Relaxed structures: WS2 on PtTeS

In the stack, the two sheets are strained by up to about 3% to share a cell.

The stack (Pt3S11Te3W4), relaxed in r2SCAN+rVV10:
21
Lattice="6.4265 0 0 -3.2133 5.5655 0 0 0 23.1517" pbc="T T F"
Te 1.069 1.855 6.974
Te -2.141 3.712 6.973
Te 1.071 5.564 6.974
Pt 3.213 1.855 8.446
Pt -0.001 0 8.451
Pt 0 3.71 8.45
S 2.145 0.007 9.672
S 5.351 1.855 9.678
S 2.144 3.704 9.676
S 0.315 2.026 13.036
S 3.523 2.026 13.034
S -1.297 4.803 13.043
S 1.916 4.812 13.039
W 0.311 0.171 14.589
W 3.523 0.171 14.589
W -1.296 2.951 14.589
W 1.917 2.954 14.588
S 0.31 2.025 16.137
S 3.523 2.025 16.137
S -1.297 4.807 16.139
S 1.916 4.808 16.138
